Relaxed surfaces of Sc5N6Zr2Pb2 (P63/mmc)

Miller indices refer to the conventional cell with roughly a = 3.2 Å, c = 47.6 Å. A slab's termination, or an adsorbate's site, needn't be the most stable one. Unless it was free, the lattice is the bulk crystal's, which may come from another functional.

A (0001) slab (12 N, 4 Pb, 10 Sc and 4 Zr atoms), relaxed in r2SCAN+rVV10:
30
Lattice="3.2162 0 0 -1.6081 2.7853 0 0 0 59.3672" pbc="T T F"
Pb 1.608 0.928 7.389
Zr 0 0 10.074
N 0 1.857 11.306
Sc 1.608 0.928 12.659
N 0 0 13.911
Sc 0 1.857 15.211
N 1.608 0.928 16.492
Sc 0 0 17.781
N 0 1.857 19.071
Sc 1.608 0.928 20.352
N 0 0 21.649
Sc 0 1.857 22.911
N 1.608 0.928 24.238
Zr 0 0 25.504
Pb 0 1.857 28.065
Pb 0 1.857 31.302
Zr 0 0 33.863
N 1.608 0.928 35.13
Sc 0 1.857 36.456
N 0 0 37.718
Sc 1.608 0.928 39.015
N 0 1.857 40.296
Sc 0 0 41.586
N 1.608 0.928 42.875
Sc 0 1.857 44.156
N 0 0 45.457
Sc 1.608 0.928 46.709
N 0 1.857 48.061
Zr 0 0 49.293
Pb 1.608 0.928 51.978

A (0001) slab with Pb2 beyond the crystal's formula (12 N, 6 Pb, 10 Sc and 4 Zr atoms), relaxed in r2SCAN+rVV10:
32
Lattice="3.2162 0 0 -1.6081 2.7853 0 0 0 65.8263" pbc="T T F"
Pb 1.608 0.928 7.586
Pb 1.608 0.928 10.725
Zr 0 0 13.26
N 0 1.857 14.529
Sc 1.608 0.928 15.858
N 0 0 17.122
Sc 0 1.857 18.416
N 1.608 0.928 19.702
Sc 0 0 20.988
N 0 1.857 22.281
Sc 1.608 0.928 23.562
N 0 0 24.861
Sc 0 1.857 26.122
N 1.608 0.928 27.451
Zr 0 0 28.717
Pb 0 1.857 31.285
Pb 0 1.857 34.541
Zr 0 0 37.11
N 1.608 0.928 38.375
Sc 0 1.857 39.705
N 0 0 40.966
Sc 1.608 0.928 42.265
N 0 1.857 43.545
Sc 0 0 44.838
N 1.608 0.928 46.125
Sc 0 1.857 47.411
N 0 0 48.705
Sc 1.608 0.928 49.968
N 0 1.857 51.297
Zr 0 0 52.567
Pb 1.608 0.928 55.101
Pb 1.608 0.928 58.24
